Relaxed surfaces of Au2InAsGe3 (Pmma)

Miller indices refer to the conventional cell with roughly a = 4.1 Å, b = 4.0 Å, c = 19.7 Å. A slab's termination, or an adsorbate's site, needn't be the most stable one. Unless it was free, the lattice is the bulk crystal's, which may come from another functional.

A (001) slab (2 As, 4 Au, 6 Ge and 2 In atoms), relaxed in RPBE:
14
Lattice="3.9897 0 0 0 4.2083 0 0 0 32.6436" pbc="T T F"
Au 0 1.052 7.292
Au 1.995 3.156 7.391
In 0 3.156 9.329
As 0 1.052 11.134
Ge 1.995 1.052 12.685
Ge 1.995 3.156 14.111
Ge 0 3.156 15.61
Ge 0 1.052 17.034
Ge 1.995 1.052 18.533
Ge 1.995 3.156 19.958
As 0 3.156 21.51
In 0 1.052 23.315
Au 1.995 1.052 25.253
Au 0 3.156 25.352

A (001) slab with OH added as an adsorbate (4 As, 8 Au, 12 Ge, 1 H, 4 In and 1 O atoms), relaxed in RPBE with the first 22 atoms held:
30
Lattice="3.9897 4.2083 0 -3.9897 4.2083 0 0 0 32.6436" pbc="T T F"
Au 0 1.052 6.042
Au 0 5.26 6.042
Au -1.995 3.156 6.141
Au 1.995 3.156 6.141
In 0 3.156 8.079
In 0 7.365 8.079
As 0 1.052 9.884
As 0 5.26 9.884
Ge -1.995 5.26 11.435
Ge 1.995 5.26 11.435
Ge -1.995 3.156 12.861
Ge 1.995 3.156 12.861
Ge 0 3.156 14.36
Ge 0 7.365 14.36
Ge 0 1.052 15.784
Ge 0 5.26 15.784
Ge -1.995 5.26 17.283
Ge 1.995 5.26 17.283
Ge -1.995 3.156 18.708
Ge 1.995 3.156 18.708
As 0 3.156 20.26
As 0 7.365 20.26
In 0.222 1.008 22.077
In -0.222 5.216 22.077
Au 1.995 2.619 23.313
Au 1.995 5.36 23.813
Au -0.358 3.468 24.353
Au 0.358 7.676 24.353
O -1.995 3.886 25.809
H -1.995 4.85 25.947

A (001) slab with OH added as an adsorbate (4 As, 8 Au, 12 Ge, 1 H, 4 In and 1 O atoms), relaxed in RPBE with the first 22 atoms held:
30
Lattice="3.9897 4.2083 0 -3.9897 4.2083 0 0 0 32.6436" pbc="T T F"
Au 0 1.052 6.042
Au 0 5.26 6.042
Au -1.995 3.156 6.141
Au 1.995 3.156 6.141
In 0 3.156 8.079
In 0 7.365 8.079
As 0 1.052 9.884
As 0 5.26 9.884
Ge -1.995 5.26 11.435
Ge 1.995 5.26 11.435
Ge -1.995 3.156 12.861
Ge 1.995 3.156 12.861
Ge 0 3.156 14.36
Ge 0 7.365 14.36
Ge 0 1.052 15.784
Ge 0 5.26 15.784
Ge -1.995 5.26 17.283
Ge 1.995 5.26 17.283
Ge -1.995 3.156 18.708
Ge 1.995 3.156 18.708
As 0 3.156 20.26
As 0 7.365 20.26
In 0 1.052 22.042
In 0 5.26 22.089
Au 0 3.199 24.049
Au -1.997 5.26 23.965
Au 1.997 5.26 23.965
Au 0 7.322 24.049
O 0 1.052 25.561
H 0 1.052 26.537

A (001) slab with OH added as an adsorbate (4 As, 8 Au, 12 Ge, 1 H, 4 In and 1 O atoms), relaxed in RPBE with the first 22 atoms held:
30
Lattice="3.9897 4.2083 0 -3.9897 4.2083 0 0 0 32.6436" pbc="T T F"
Au 0 1.052 6.042
Au 0 5.26 6.042
Au -1.995 3.156 6.141
Au 1.995 3.156 6.141
In 0 3.156 8.079
In 0 7.365 8.079
As 0 1.052 9.884
As 0 5.26 9.884
Ge -1.995 5.26 11.435
Ge 1.995 5.26 11.435
Ge -1.995 3.156 12.861
Ge 1.995 3.156 12.861
Ge 0 3.156 14.36
Ge 0 7.365 14.36
Ge 0 1.052 15.784
Ge 0 5.26 15.784
Ge -1.995 5.26 17.283
Ge 1.995 5.26 17.283
Ge -1.995 3.156 18.708
Ge 1.995 3.156 18.708
As 0 3.156 20.26
As 0 7.365 20.26
In 0.048 1.047 22.06
In 0.048 5.266 22.06
Au -1.899 4.779 23.88
Au 2.09 5.742 23.88
Au 0.447 3.156 24.053
Au 2.952 3.156 24.879
O -2.933 3.156 25.451
H -2.759 3.156 26.408

A (001) slab with OH added as an adsorbate (4 As, 8 Au, 12 Ge, 1 H, 4 In and 1 O atoms), relaxed in RPBE with the first 22 atoms held:
30
Lattice="3.9897 4.2083 0 -3.9897 4.2083 0 0 0 32.6436" pbc="T T F"
Au 0 1.052 6.042
Au 0 5.26 6.042
Au -1.995 3.156 6.141
Au 1.995 3.156 6.141
In 0 3.156 8.079
In 0 7.365 8.079
As 0 1.052 9.884
As 0 5.26 9.884
Ge -1.995 5.26 11.435
Ge 1.995 5.26 11.435
Ge -1.995 3.156 12.861
Ge 1.995 3.156 12.861
Ge 0 3.156 14.36
Ge 0 7.365 14.36
Ge 0 1.052 15.784
Ge 0 5.26 15.784
Ge -1.995 5.26 17.283
Ge 1.995 5.26 17.283
Ge -1.995 3.156 18.708
Ge 1.995 3.156 18.708
As 0 3.156 20.26
As 0 7.365 20.26
In 0 1.011 22.036
In 0 5.269 22.078
Au 0 3.055 23.994
Au -2.011 5.078 23.959
Au 2.011 5.078 23.959
Au 0 7.13 24.13
O 0 0.415 25.666
H 0 0.041 26.567

A (001) slab (4 As, 8 Au, 12 Ge and 4 In atoms), relaxed in RPBE with the first 22 atoms held:
28
Lattice="3.9897 4.2083 0 -3.9897 4.2083 0 0 0 32.6436" pbc="T T F"
Au 0 1.052 6.042
Au 0 5.26 6.042
Au -1.995 3.156 6.141
Au 1.995 3.156 6.141
In 0 3.156 8.079
In 0 7.365 8.079
As 0 1.052 9.884
As 0 5.26 9.884
Ge -1.995 5.26 11.435
Ge 1.995 5.26 11.435
Ge -1.995 3.156 12.861
Ge 1.995 3.156 12.861
Ge 0 3.156 14.36
Ge 0 7.365 14.36
Ge 0 1.052 15.784
Ge 0 5.26 15.784
Ge -1.995 5.26 17.283
Ge 1.995 5.26 17.283
Ge -1.995 3.156 18.708
Ge 1.995 3.156 18.708
As 0 3.156 20.26
As 0 7.365 20.26
In 0.157 1.043 22.087
In -0.157 5.251 22.087
Au 1.995 2.336 23.629
Au 1.995 5.056 23.956
Au -0.607 3.3 24.055
Au 0.607 7.508 24.055
